Relaxed point defects in SrLa2Al3O9 (P4/mmm)

Each is one defect in a periodic cell, named by the atoms that it adds and removes. Nearby atoms may have rearranged, and its site needn't be the most stable one. Unless it was free, the lattice is the bulk crystal's, which may come from another functional.

One O vacancy (Al15La10O44Sr5, net moment 1.7 μB), relaxed in r2SCAN:
74
Lattice="-3.7953 -7.5905 0 7.5905 7.5905 11.3621 -15.1811 -3.7953 -11.3621" pbc="T T T"
Al -16.88 -9.507 -9.493
O -15.222 -5.769 -9.396
O -13.478 -3.724 -9.408
La -15.154 -7.581 -7.586
O -13.331 -5.674 -7.56
La -11.386 -3.794 -7.531
O -11.366 -5.696 -5.76
O -11.405 -1.893 -5.754
O -13.284 -7.59 -5.701
Al -13.274 -5.694 -5.673
O -13.266 -3.789 -5.688
O -9.507 -3.799 -5.69
Al -9.494 -1.895 -5.675
O -13.247 -5.693 -3.804
O -9.513 -5.69 -3.787
O -9.504 -1.897 -3.807
O -5.708 -1.903 -3.785
La -11.384 -3.785 -3.743
La -7.594 -3.798 -3.73
La -7.59 -0.006 -3.739
O -3.79 -1.9 -1.968
O -11.388 -5.692 -1.939
Al -9.487 -5.693 -1.853
O -7.581 -5.69 -1.932
O -9.483 -3.79 -1.941
O -5.698 -3.797 -1.938
O -7.606 -1.894 -1.925
Al -5.698 -1.897 -1.856
O -9.487 -0.003 -1.949
O -5.69 0 -1.944
Al -5.676 -5.692 -1.846
Al -9.505 -1.894 -1.847
Sr -7.591 -3.793 -0.036
Sr -3.781 -3.741 -0.05
O -5.673 -1.901 0.015
O -1.902 -1.897 0.011
Sr -7.57 0.005 -0.01
Sr -3.814 -0.005 -0.009
O -5.704 1.904 0.017
Sr -7.605 3.744 -0.046
O -5.615 -5.687 0.061
O -9.571 -1.901 0.063
Al -5.636 -1.903 1.872
Al -1.897 -1.897 1.868
Al -5.749 1.905 1.873
Al -2.097 1.918 1.869
O -5.499 -3.864 1.952
O -2.014 -3.884 1.962
O -7.518 -1.987 1.994
O -3.753 -1.82 1.973
O -5.692 0.001 1.985
O -1.781 0.091 1.96
O -3.868 1.99 1.998
O -1.747 1.911 3.735
O 1.747 1.885 3.736
La -3.779 -3.722 3.845
O -5.652 -1.915 3.8
O -1.891 -1.895 3.801
La -0.016 -0.071 3.846
La -3.821 -0.007 3.779
Al -1.897 -1.896 5.706
O 0 -1.887 5.7
O -1.903 0.003 5.677
Al -1.881 1.895 5.688
O -0.002 1.9 5.736
Al 1.876 1.903 5.686
O 1.904 3.795 5.67
O 0.002 5.686 5.683
La 0.006 0.012 7.634
O 1.916 1.904 7.567
La 3.789 3.787 7.61
O 1.893 0.004 9.416
O 3.796 1.896 9.397
Al 5.696 5.692 9.495
